Relaxed structures from a DFT study of these cases:
- MoO2Cl2 adsorbed on a full inhibitor layer of ethanol (bound by EtOH + OH* → C2H5O* + H2O; 4.5 per nm²) on hydroxylated monoclinic ZrO2(-111), with 4.5 bridging OH per nm²
- the reaction [C2H5O]* + MoO2Cl2 → Cl* + [C2H5O]MoO2Cl at a full inhibitor layer of ethanol (bound by EtOH + OH* → C2H5O* + H2O; 4.5 per nm²) on hydroxylated monoclinic ZrO2(-111), with 4.5 bridging OH per nm²
- MoO2Cl2 adsorbed on a full inhibitor layer of ethanol (bound by EtOH + OH* → C2H5O* + H2O; 4.5 per nm²), less one molecule per cell, on hydroxylated monoclinic ZrO2(-111), with 4.5 bridging OH per nm²
- the reaction O-H* + MoO2Cl2 → O-MoO2Cl* + HCl at a full inhibitor layer of ethanol (bound by EtOH + OH* → C2H5O* + H2O; 4.5 per nm²), less one molecule per cell, on hydroxylated monoclinic ZrO2(-111), with 4.5 bridging OH per nm²
- the reaction [C2H5O]* + MoO2Cl2 → Cl* + [C2H5O]MoO2Cl at a full inhibitor layer of ethanol (bound by EtOH + OH* → C2H5O* + H2O; 4.5 per nm²), less one molecule per cell, on hydroxylated monoclinic ZrO2(-111), with 4.5 bridging OH per nm²

They can include metastable forms and reference structures, such as a clean host or a free molecule. Learned potentials proposed many of the starting structures, and made any amorphous part.

A slab (C12Cl2H36MoO80Zr36), relaxed in r2SCAN+rVV10 with the first 45 atoms held:
167
Lattice="11.9703 0 0 -4.9808 11.1149 0 0 0 27.5" pbc="T T F"
H 0.136 2.003 6.001
H 6.455 5.707 6.001
H 0.808 9.414 6
H 7.439 2.711 6.131
H 1.79 6.416 6.131
H -3.862 10.115 6.135
O -0.314 2.757 6.399
O 6.005 6.461 6.4
O 0.357 10.167 6.4
O 7.946 3.331 6.665
O 2.297 7.037 6.664
O -3.355 10.739 6.665
O 10.665 0.424 7.316
O 5.014 4.129 7.315
O -0.636 7.834 7.316
O 4.149 0.677 7.63
O 8.146 0.699 7.563
Zr 9.684 2.355 7.648
O -1.501 4.382 7.631
O 2.496 4.404 7.561
Zr 4.033 6.059 7.648
O -3.155 8.109 7.562
O 4.819 8.087 7.63
Zr -1.617 9.764 7.647
Zr 3.741 2.632 8.046
Zr -1.91 6.337 8.046
Zr 4.411 10.042 8.046
Zr 6.226 0.108 8.101
Zr 0.575 3.813 8.1
Zr 6.894 7.518 8.101
O 1.751 2.014 8.175
O 8.07 5.719 8.178
O 2.42 9.424 8.178
Zr 0.501 0.4 8.405
Zr 6.821 4.106 8.405
Zr 1.17 7.811 8.405
O 5.89 2.14 8.743
O 0.24 5.845 8.743
O 6.559 9.55 8.743
O -0.659 2.231 9.026
O 5.661 5.936 9.027
O 0.01 9.641 9.027
O 8.57 3.07 9.241
O 2.919 6.775 9.241
O -2.731 10.48 9.241
O 3.79 3.015 10.001
O -1.856 6.704 9.982
O 4.457 10.418 9.975
O 6.68 0.182 10.328
O 1.041 3.887 10.326
O 7.334 7.59 10.293
O 0.248 0.327 10.547
O 6.566 4.033 10.538
O 0.916 7.713 10.539
Zr 6.226 9.435 10.827
Zr 5.539 2.045 10.867
Zr -0.08 5.728 10.852
O 4.256 0.464 11.044
O -1.403 4.18 11.036
O 4.914 7.859 11.071
Zr 0.393 9.726 11.143
Zr -0.266 2.338 11.181
Zr 8.619 3.572 11.244
Zr 6.04 6.041 11.165
Zr 2.967 7.222 11.29
Zr -2.686 10.971 11.267
O 9.739 1.738 11.41
O 4.097 5.427 11.435
O -1.557 9.142 11.382
Zr 8.415 0.167 11.569
Zr 2.789 3.847 11.635
Zr -2.874 7.579 11.553
O 1.814 1.878 11.935
O 8.08 5.608 11.89
O 2.455 9.225 11.913
O -4.007 9.38 12.05
O 7.304 2.026 12.098
O 1.648 5.684 12.119
O -1.085 6.675 12.421
O 5.159 10.276 12.382
O 4.582 2.932 12.473
O -0.167 2.87 13.176
O 6.066 6.486 13.25
O 0.439 10.147 13.184
O 8.932 3.717 13.387
O -2.302 10.973 13.376
O 3.305 7.264 13.58
O 8.039 0.049 13.651
O -3.184 7.494 13.664
O 2.555 3.806 13.777
O 0.229 0.174 13.966
Zr 7.828 5.511 14.048
Zr 1.481 1.725 14.087
Zr 2.199 9.159 14.052
Zr 7.759 2.103 14.285
Zr -3.527 9.506 14.297
Zr 5.247 10.742 14.284
O 6.582 3.915 14.433
Zr 2.001 5.722 14.435
Zr -1.092 6.999 14.371
O 9.815 1.57 14.518
Zr 4.604 3.215 14.497
O 0.059 5.17 14.542
O 0.936 7.563 14.489
O 5.819 1.48 14.704
Zr -1.377 3.578 14.701
O 6.483 8.985 14.745
Zr -0.615 10.93 14.703
Zr 5.123 7.43 14.808
O 3.341 1.642 14.949
O -1.488 8.968 14.943
O 4.01 9.238 15.026
O -2.348 5.505 15.126
O 4.196 5.356 15.276
O 0.23 2.502 15.731
O 1.144 10.071 15.746
O 6.897 6.554 15.763
O 8.786 3.008 16.044
O -3.117 10.718 15.968
H 8.451 7.851 16.205
O 1.978 5.271 16.541
H 2.867 10.897 16.549
H 6.624 11.08 16.608
O 4.3 3.27 16.723
C 7.75 7.17 16.726
H 7.572 4.5 16.833
H -0.035 4.98 16.751
C 1.802 10.778 16.801
H 6.36 0.67 16.865
H 10.143 1.006 16.868
H 0.485 7.463 17.039
C 0.065 2.028 17.07
H 4.308 0.212 17.214
C 11.164 0.786 17.185
C 8.312 3.762 17.153
Mo 4.095 4.927 17.235
H 8.386 6.395 17.159
Cl 3.909 7.476 17.201
C -2.688 10.474 17.288
C 0.805 5.336 17.353
H -2.293 9.451 17.374
H 1.054 1.839 17.493
H 6.506 8.795 17.453
H 3.058 1.375 17.614
H 9.161 4.311 17.585
C 3.357 0.338 17.748
H -0.387 2.829 17.669
H 6.75 2.446 17.843
C 7.067 7.94 17.832
O 5.614 5.23 17.888
C 0.512 6.734 17.855
H -3.548 10.543 17.965
H 2.22 9.134 18.13
C 1.678 10.076 18.134
H 11.128 0.458 18.227
C 7.688 2.871 18.207
H 0.923 4.653 18.193
H -0.455 6.743 18.368
H 6.396 7.301 18.398
H 0.633 9.872 18.371
H 8.365 2.058 18.482
H 7.84 8.312 18.507
H 1.275 7.062 18.56
H 3.595 0.166 18.801
H 2.09 10.713 18.921
H 7.455 3.454 19.1
Cl 3.102 4.686 19.32

A slab (C12Cl2H36MoO80Zr36), relaxed in r2SCAN+rVV10 with the first 45 atoms held:
167
Lattice="11.9703 0 0 -4.9808 11.1149 0 0 0 27.5" pbc="T T F"
H 0.136 2.003 6.001
H 6.455 5.707 6.001
H 0.808 9.414 6
H 7.439 2.711 6.131
H 1.79 6.416 6.131
H -3.862 10.115 6.135
O -0.314 2.757 6.399
O 6.005 6.461 6.4
O 0.357 10.167 6.4
O 7.946 3.331 6.665
O 2.297 7.037 6.664
O -3.355 10.739 6.665
O 10.665 0.424 7.316
O 5.014 4.129 7.315
O -0.636 7.834 7.316
O 4.149 0.677 7.63
O 8.146 0.699 7.563
Zr 9.684 2.355 7.648
O -1.501 4.382 7.631
O 2.496 4.404 7.561
Zr 4.033 6.059 7.648
O -3.155 8.109 7.562
O 4.819 8.087 7.63
Zr -1.617 9.764 7.647
Zr 3.741 2.632 8.046
Zr -1.91 6.337 8.046
Zr 4.411 10.042 8.046
Zr 6.226 0.108 8.101
Zr 0.575 3.813 8.1
Zr 6.894 7.518 8.101
O 1.751 2.014 8.175
O 8.07 5.719 8.178
O 2.42 9.424 8.178
Zr 0.501 0.4 8.405
Zr 6.821 4.106 8.405
Zr 1.17 7.811 8.405
O 5.89 2.14 8.743
O 0.24 5.845 8.743
O 6.559 9.55 8.743
O -0.659 2.231 9.026
O 5.661 5.936 9.027
O 0.01 9.641 9.027
O 8.57 3.07 9.241
O 2.919 6.775 9.241
O -2.731 10.48 9.241
O 3.789 3.018 9.998
O -1.855 6.705 9.983
O 4.459 10.418 9.975
O 6.679 0.178 10.325
O 1.04 3.889 10.325
O 7.335 7.591 10.294
O 0.249 0.326 10.547
O 6.565 4.035 10.538
O 0.916 7.715 10.54
Zr 6.228 9.435 10.827
Zr 5.538 2.045 10.865
Zr -0.081 5.729 10.851
O 4.255 0.462 11.043
O -1.403 4.18 11.034
O 4.913 7.86 11.068
Zr 0.393 9.728 11.146
Zr -0.267 2.34 11.179
Zr 8.618 3.571 11.244
Zr 6.04 6.043 11.165
Zr 2.967 7.224 11.29
Zr -2.685 10.97 11.267
O 9.741 1.738 11.414
O 4.098 5.429 11.438
O -1.558 9.142 11.383
Zr 8.415 0.166 11.565
Zr 2.789 3.85 11.632
Zr -2.873 7.578 11.556
O 1.81 1.88 11.932
O 8.082 5.606 11.89
O 2.455 9.227 11.916
O 7.305 2.023 12.083
O 1.647 5.686 12.119
O -4.005 9.379 12.054
O -1.085 6.673 12.423
O 5.163 10.277 12.382
O 4.573 2.928 12.467
O -0.169 2.878 13.175
O 6.07 6.498 13.246
O 0.439 10.149 13.189
O 8.937 3.711 13.388
O -2.3 10.977 13.377
O 8.046 0.052 13.646
O 3.304 7.267 13.58
O -3.183 7.489 13.668
O 2.554 3.811 13.775
O 0.235 0.176 13.976
Zr 7.826 5.507 14.044
Zr 1.485 1.732 14.082
Zr 2.196 9.164 14.056
Zr 7.753 2.095 14.278
Zr -3.522 9.505 14.298
Zr 5.252 10.744 14.285
O 6.57 3.919 14.39
Zr 2.004 5.727 14.434
Zr -1.093 6.991 14.375
O 9.828 1.572 14.538
Zr 4.6 3.221 14.492
O 0.059 5.171 14.543
O 0.936 7.568 14.496
O 5.81 1.486 14.695
Zr -1.375 3.572 14.702
Zr -0.621 10.935 14.711
Zr 5.125 7.431 14.807
O 6.489 8.99 14.757
O -1.48 8.961 14.937
O 3.337 1.649 14.956
O 4.012 9.24 15.024
O -2.352 5.488 15.134
O 4.195 5.362 15.277
O 0.251 2.52 15.726
O 6.895 6.548 15.761
O 1.159 10.106 15.756
O 8.688 2.957 16.04
O -3.082 10.71 15.967
H -3.505 7.82 16.213
O 1.981 5.296 16.547
H 2.891 10.971 16.496
H 6.596 11.109 16.637
O 4.307 3.278 16.72
C 7.756 7.146 16.73
H 7.558 4.547 16.761
H -0.035 5.03 16.755
C 1.838 10.834 16.785
H 6.379 0.719 16.867
H 10.185 1.106 16.948
H 0.504 7.516 17.024
C 0.165 2.033 17.07
C 8.024 3.622 17.106
H 4.348 0.12 17.232
C 11.206 0.84 17.228
Mo 4.091 4.93 17.24
H 8.381 6.359 17.158
Cl 3.93 7.479 17.204
C -2.671 10.448 17.29
H 1.171 1.78 17.407
C 0.806 5.386 17.356
H -2.303 9.415 17.375
H 7.2 2.989 17.464
H 6.537 8.785 17.468
H 3.132 1.327 17.627
H -0.191 2.848 17.709
C 3.398 0.28 17.76
C 0.528 6.792 17.845
C 7.084 7.919 17.841
H 9.802 4.547 17.892
O 5.602 5.225 17.916
H -3.535 10.536 17.961
H 2.316 9.185 18.089
C 1.779 10.129 18.123
C 8.983 3.909 18.241
H 0.913 4.713 18.205
H 11.198 0.517 18.272
H -0.437 6.812 18.362
H 6.404 7.287 18.405
H 0.746 9.929 18.413
H 1.296 7.118 18.546
H 7.865 8.274 18.517
H 9.409 2.984 18.638
H 3.626 0.099 18.813
H 2.234 10.763 18.888
H 8.469 4.43 19.052
Cl 3.083 4.673 19.317

A slab (C10ClH31O77Zr36), relaxed in r2SCAN+rVV10 with the first 45 atoms held:
155
Lattice="11.9703 0 0 -4.9808 11.1149 0 0 0 27.5" pbc="T T F"
H 0.136 2.003 6.001
H 6.455 5.707 6.001
H 0.808 9.414 6
H 7.439 2.711 6.131
H 1.79 6.416 6.131
H -3.862 10.115 6.135
O -0.314 2.757 6.399
O 6.005 6.461 6.4
O 0.357 10.167 6.4
O 7.946 3.331 6.665
O 2.297 7.037 6.664
O -3.355 10.739 6.665
O 10.665 0.424 7.316
O 5.014 4.129 7.315
O -0.636 7.834 7.316
O 4.149 0.677 7.63
O 8.146 0.699 7.563
Zr 9.684 2.355 7.648
O -1.501 4.382 7.631
O 2.496 4.404 7.561
Zr 4.033 6.059 7.648
O -3.155 8.109 7.562
O 4.819 8.087 7.63
Zr -1.617 9.764 7.647
Zr 3.741 2.632 8.046
Zr -1.91 6.337 8.046
Zr 4.411 10.042 8.046
Zr 6.226 0.108 8.101
Zr 0.575 3.813 8.1
Zr 6.894 7.518 8.101
O 1.751 2.014 8.175
O 8.07 5.719 8.178
O 2.42 9.424 8.178
Zr 0.501 0.4 8.405
Zr 6.821 4.106 8.405
Zr 1.17 7.811 8.405
O 5.89 2.14 8.743
O 0.24 5.845 8.743
O 6.559 9.55 8.743
O -0.659 2.231 9.026
O 5.661 5.936 9.027
O 0.01 9.641 9.027
O 8.57 3.07 9.241
O 2.919 6.775 9.241
O -2.731 10.48 9.241
O 3.801 3.017 9.992
O -1.852 6.737 9.982
O 4.464 10.434 9.977
O 6.681 0.194 10.314
O 1.033 3.89 10.315
O 7.346 7.592 10.299
O 0.245 0.324 10.544
O 6.566 4.023 10.541
O 0.912 7.723 10.54
Zr 6.234 9.438 10.837
Zr 5.555 2.032 10.853
Zr -0.099 5.738 10.852
O 4.246 0.467 11.025
O -1.406 4.171 11.009
O 4.913 7.867 11.026
Zr 6.047 6.037 11.142
Zr 0.398 9.739 11.147
Zr -0.274 2.336 11.177
Zr 8.623 3.562 11.256
Zr 2.968 7.251 11.268
Zr -2.688 10.965 11.279
O 9.745 1.734 11.429
O 4.098 5.431 11.433
O -1.538 9.147 11.447
Zr 8.42 0.16 11.578
Zr 2.772 3.859 11.588
Zr -2.877 7.583 11.582
O 1.794 1.872 11.906
O 8.108 5.592 11.884
O 2.457 9.269 11.883
O 7.305 2.005 12.107
O 1.648 5.689 12.09
O -3.992 9.4 12.053
O -1.133 6.604 12.437
O 5.173 10.281 12.404
O 4.553 2.907 12.459
O -0.191 2.885 13.187
O 6.13 6.549 13.166
O 0.49 10.298 13.165
O 8.988 3.689 13.403
O 3.317 7.333 13.458
O -2.298 11.061 13.464
O 8.094 0.042 13.685
O 2.467 3.772 13.701
O -3.17 7.509 13.705
Zr 7.879 5.5 14.039
Zr 2.227 9.173 14.043
O 0.239 0.191 14.086
Zr 1.521 1.777 14.066
O 0.902 7.617 14.147
Zr 7.786 2.1 14.319
O 6.592 3.923 14.297
Zr 2.054 5.765 14.33
Zr 5.259 10.684 14.331
Zr 4.589 3.318 14.402
Zr -1.07 7.031 14.383
Zr -3.546 9.527 14.388
O 9.848 1.54 14.693
Zr -1.331 3.585 14.744
O 0.112 5.22 14.718
Zr 5.07 7.282 14.689
O 6.459 8.909 14.676
Zr -0.544 11.003 14.699
O 5.842 1.543 14.805
O 4.162 5.303 14.882
O -1.451 9.026 14.939
O 3.345 1.754 15.126
O -2.336 5.502 15.139
O 4.004 9.136 15.121
O 0.376 2.596 15.71
O 6.765 6.388 15.727
O 1.176 10.065 15.722
O 8.669 3.065 16.065
O -3.398 10.365 16.229
H 7.691 0.176 16.401
H 8.003 7.866 16.475
Cl 2.296 6.603 16.701
H 7.208 4.328 16.823
C 7.333 7.071 16.833
C 1.823 10.757 16.787
H 11.584 0.384 17.123
C 0.532 2.326 17.102
C 8.104 3.782 17.148
H -0.764 10.14 17.136
H 6.127 0.417 17.162
H 5.692 8.449 17.178
H 1.534 1.916 17.266
H 3.505 0.668 17.38
H 10.442 1.726 17.37
H 7.948 6.375 17.407
H 8.833 4.527 17.487
C -2.884 10.145 17.513
C -0.526 1.359 17.6
H 0.477 3.278 17.647
H 2.98 9.118 17.566
C 6.254 7.672 17.711
H -2.836 9.069 17.74
C -1.495 10.735 17.695
C 2.244 9.841 17.912
H 6.965 2.156 17.999
H 5.557 6.899 18.045
H -3.568 10.591 18.249
C 7.741 2.862 18.299
H 1.388 9.289 18.302
H 8.609 2.293 18.639
H 6.691 8.148 18.591
H -0.441 1.227 18.682
H 2.677 10.438 18.719
H -1.179 10.694 18.74
H 7.36 3.445 19.141

A molecule (C2ClH5MoO3), relaxed in r2SCAN+rVV10:
12
C2ClH5MoO3
C -0.773 1.354 0.195
C -1.217 -0.087 0.287
O -0.115 -0.961 0.576
H -0.082 1.499 -0.639
H -0.285 1.668 1.118
H -1.638 1.997 0.027
H -1.933 -0.235 1.097
H -1.674 -0.424 -0.648
Mo 1.473 -1.222 -0.34
O 1.228 -0.842 -1.964
O 1.909 -2.846 -0.223
Cl 3.107 0.1 0.515

A slab (C10Cl2H32MoO80Zr36), relaxed in r2SCAN+rVV10 with the first 45 atoms held:
161
Lattice="11.9703 0 0 -4.9808 11.1149 0 0 0 27.5" pbc="T T F"
H 0.136 2.003 6.001
H 6.455 5.707 6.001
H 0.808 9.414 6
H 7.439 2.711 6.131
H 1.79 6.416 6.131
H -3.862 10.115 6.135
O -0.314 2.757 6.399
O 6.005 6.461 6.4
O 0.357 10.167 6.4
O 7.946 3.331 6.665
O 2.297 7.037 6.664
O -3.355 10.739 6.665
O 10.665 0.424 7.316
O 5.014 4.129 7.315
O -0.636 7.834 7.316
O 4.149 0.677 7.63
O 8.146 0.699 7.563
Zr 9.684 2.355 7.648
O -1.501 4.382 7.631
O 2.496 4.404 7.561
Zr 4.033 6.059 7.648
O -3.155 8.109 7.562
O 4.819 8.087 7.63
Zr -1.617 9.764 7.647
Zr 3.741 2.632 8.046
Zr -1.91 6.337 8.046
Zr 4.411 10.042 8.046
Zr 6.226 0.108 8.101
Zr 0.575 3.813 8.1
Zr 6.894 7.518 8.101
O 1.751 2.014 8.175
O 8.07 5.719 8.178
O 2.42 9.424 8.178
Zr 0.501 0.4 8.405
Zr 6.821 4.106 8.405
Zr 1.17 7.811 8.405
O 5.89 2.14 8.743
O 0.24 5.845 8.743
O 6.559 9.55 8.743
O -0.659 2.231 9.026
O 5.661 5.936 9.027
O 0.01 9.641 9.027
O 8.57 3.07 9.241
O 2.919 6.775 9.241
O -2.731 10.48 9.241
O 3.794 3.016 9.999
O -1.862 6.701 9.978
O 4.454 10.399 9.986
O 6.68 0.181 10.333
O 1.038 3.889 10.317
O 7.338 7.596 10.306
O 0.249 0.323 10.543
O 6.56 4.026 10.54
O 0.92 7.718 10.545
Zr -0.078 5.725 10.839
Zr 6.227 9.439 10.832
Zr 5.543 2.04 10.875
O 4.25 0.462 11.034
O -1.404 4.175 11.041
O 4.921 7.868 11.098
Zr -0.279 2.343 11.159
Zr 6.046 6.037 11.173
Zr 0.391 9.733 11.167
Zr 8.611 3.56 11.255
Zr 2.968 7.227 11.293
Zr -2.679 10.966 11.255
O 9.728 1.736 11.393
O 4.102 5.427 11.425
O -1.566 9.14 11.378
Zr 8.415 0.171 11.581
Zr 2.803 3.854 11.616
Zr -2.877 7.572 11.561
O 1.793 1.888 11.903
O 8.083 5.581 11.891
O 2.468 9.232 11.918
O 7.294 2.014 12.104
O 1.654 5.68 12.102
O -4.007 9.397 12.089
O -1.096 6.655 12.39
O 5.237 10.361 12.396
O 4.563 2.9 12.487
O -0.229 2.775 13.181
O 6.057 6.447 13.247
O 0.442 10.169 13.192
O 8.938 3.663 13.405
O -2.341 11.016 13.367
O 3.306 7.262 13.567
O 8.063 0.058 13.655
O -3.218 7.437 13.653
O 2.555 3.798 13.758
Zr 1.499 1.767 14.023
Zr 2.18 9.161 14.049
Zr 7.827 5.477 14.053
Zr 7.735 2.079 14.33
Zr -1.089 6.931 14.335
Zr -3.484 9.484 14.301
Zr 5.271 10.719 14.319
O 0.306 0.174 14.388
O 6.547 3.897 14.394
Zr 2.002 5.719 14.42
Zr 4.588 3.204 14.524
O 0.063 5.117 14.482
O 0.938 7.53 14.46
O 9.832 1.527 14.7
Zr -1.378 3.533 14.745
O -1.449 8.898 14.702
O 6.498 8.941 14.692
O 5.798 1.474 14.78
Zr 5.123 7.413 14.796
Zr -0.674 10.913 14.775
O 3.288 1.646 15.025
O 4.014 9.239 15.012
O -2.342 5.457 15.136
O 4.175 5.362 15.277
O 0.367 2.637 15.727
O 1.087 10.014 15.716
O 6.895 6.535 15.759
O 8.653 3.032 16.045
O -2.537 10.455 16.043
H -3.456 7.773 16.145
H 2.05 0.105 16.475
O 1.957 5.38 16.538
H -0.075 5.253 16.725
C 7.766 7.172 16.696
H 7.286 0.207 16.763
O 4.252 3.312 16.751
H 7.396 4.496 16.814
H 0.527 0.943 16.893
C 0.483 2.037 17.011
H 0.59 7.697 16.984
C 1.609 10.49 16.953
C 8.119 3.749 17.148
H 8.35 6.395 17.194
Cl 3.919 7.526 17.201
Mo 4.048 4.973 17.251
C 0.781 5.559 17.333
H 6.549 8.873 17.287
H 4.922 0.689 17.408
H 2.18 9.688 17.428
H 10.348 1.947 17.47
H 1.422 2.374 17.469
H 6.579 2.339 17.648
H 8.94 4.281 17.645
C 7.119 8.059 17.736
C 0.585 6.984 17.814
C 0.476 10.95 17.846
C -0.702 2.343 17.904
O 5.553 5.284 17.931
H -0.821 3.418 18.05
H -0.232 10.134 18.009
C 7.442 2.809 18.123
H 0.834 4.883 18.185
H -0.379 7.054 18.328
H 7.921 8.501 18.333
H 6.462 7.491 18.39
H 8.13 2.029 18.458
H 1.367 7.276 18.515
H 5.832 0.17 18.815
H -0.557 1.89 18.887
H 7.083 3.36 18.995
Cl 3.006 4.749 19.31

A slab (C10Cl2H32MoO80Zr36), relaxed in r2SCAN+rVV10 with the first 45 atoms held:
161
Lattice="11.9703 0 0 -4.9808 11.1149 0 0 0 27.5" pbc="T T F"
H 0.136 2.003 6.001
H 6.455 5.707 6.001
H 0.808 9.414 6
H 7.439 2.711 6.131
H 1.79 6.416 6.131
H -3.862 10.115 6.135
O -0.314 2.757 6.399
O 6.005 6.461 6.4
O 0.357 10.167 6.4
O 7.946 3.331 6.665
O 2.297 7.037 6.664
O -3.355 10.739 6.665
O 10.665 0.424 7.316
O 5.014 4.129 7.315
O -0.636 7.834 7.316
O 4.149 0.677 7.63
O 8.146 0.699 7.563
Zr 9.684 2.355 7.648
O -1.501 4.382 7.631
O 2.496 4.404 7.561
Zr 4.033 6.059 7.648
O -3.155 8.109 7.562
O 4.819 8.087 7.63
Zr -1.617 9.764 7.647
Zr 3.741 2.632 8.046
Zr -1.91 6.337 8.046
Zr 4.411 10.042 8.046
Zr 6.226 0.108 8.101
Zr 0.575 3.813 8.1
Zr 6.894 7.518 8.101
O 1.751 2.014 8.175
O 8.07 5.719 8.178
O 2.42 9.424 8.178
Zr 0.501 0.4 8.405
Zr 6.821 4.106 8.405
Zr 1.17 7.811 8.405
O 5.89 2.14 8.743
O 0.24 5.845 8.743
O 6.559 9.55 8.743
O -0.659 2.231 9.026
O 5.661 5.936 9.027
O 0.01 9.641 9.027
O 8.57 3.07 9.241
O 2.919 6.775 9.241
O -2.731 10.48 9.241
O 3.806 3.028 9.979
O -1.84 6.754 9.982
O 4.471 10.457 9.986
O 6.689 0.177 10.305
O 1.027 3.899 10.297
O 7.35 7.607 10.318
O 0.25 0.323 10.533
O 6.561 4.035 10.547
O 0.917 7.729 10.545
Zr 5.573 2.026 10.849
Zr -0.109 5.732 10.85
Zr 6.211 9.467 10.865
O 4.248 0.46 10.988
O -1.427 4.176 10.971
O 4.913 7.878 10.996
Zr -0.279 2.335 11.13
Zr 0.419 9.734 11.147
Zr 6.035 6.063 11.186
Zr -2.667 10.98 11.246
Zr 8.6 3.566 11.274
Zr 2.975 7.279 11.263
O 9.764 1.754 11.476
O 4.104 5.435 11.457
O -1.532 9.142 11.486
Zr 8.435 0.161 11.613
Zr 2.776 3.855 11.558
Zr -2.878 7.562 11.564
O 1.787 1.877 11.868
O 8.068 5.612 11.906
O 2.492 9.291 11.898
O 7.311 1.989 12.055
O 1.645 5.69 12.073
O -3.98 9.41 12.085
O 4.512 2.861 12.44
O 5.218 10.319 12.446
O -1.175 6.525 12.459
O -0.121 3.027 13.108
O 0.559 10.368 13.122
O 6.107 6.658 13.252
O 8.958 3.712 13.436
O 3.343 7.327 13.389
O -2.272 11.112 13.419
O 2.473 3.783 13.667
O -3.153 7.521 13.7
O 8.145 0.125 13.752
O 0.816 7.681 13.932
O 0.253 0.221 14.026
Zr 1.559 1.806 14.036
O 6.539 3.912 14.109
Zr 7.825 5.519 14.072
Zr 2.267 9.139 14.081
Zr 2.054 5.836 14.22
Zr -3.45 9.537 14.238
Zr 7.756 2.149 14.387
Zr 4.564 3.325 14.377
Zr -1.091 7.076 14.389
Zr 5.264 10.877 14.427
Zr -1.219 3.671 14.616
Zr -0.492 11.061 14.619
O 5.789 1.557 14.753
O 9.875 1.745 14.798
O 4.042 5.292 14.93
O 0.168 5.357 14.853
Zr 4.953 7.214 14.863
O -1.491 9.129 14.921
O 4.147 9.188 14.916
O 6.681 8.902 15.02
O 3.33 1.752 15.114
O -2.325 5.464 15.104
O 0.441 2.672 15.636
O 6.581 6.066 15.722
O 1.119 10.025 15.677
O 2.616 7.277 15.785
O -3.555 10.453 16.237
O 7.974 2.714 16.303
H 5.758 3.481 16.63
O 5.74 10.776 16.598
H 7.229 0.3 16.702
H -2.833 10.071 16.756
C 1.599 10.557 16.907
C 6.666 5.425 17.001
H 1.48 6.057 17.022
C 1.918 7.068 17.008
H 1.067 7.767 17.045
Mo 6.665 9.335 16.976
C 0.435 2.619 17.065
H 7.657 4.988 17.072
O 5.478 8.083 17.076
H 9.538 1.711 17.183
H 4.603 4.743 17.21
H 4.848 0.687 17.29
H 2.22 3.809 17.315
C 5.619 4.358 17.274
Cl -3.332 7.825 17.299
H 0.04 1.649 17.379
H 2.491 2.062 17.385
H -0.256 3.394 17.429
H 2.2 9.799 17.415
C 8.669 2.321 17.464
C 1.803 2.859 17.662
H 9.653 4.244 17.739
H 6.589 6.196 17.769
C 0.428 10.987 17.769
H -0.245 10.146 17.954
H 8.017 1.677 18.072
H 3.588 6.487 18.25
C 2.788 7.23 18.237
C 9.124 3.488 18.328
H 5.777 3.985 18.29
H 3.258 8.213 18.271
H 5.747 0.259 18.732
H 1.725 2.897 18.751
H 8.29 3.987 18.822
H 9.801 3.119 19.102
H 2.182 7.097 19.136
Cl 7.042 9.973 19.168
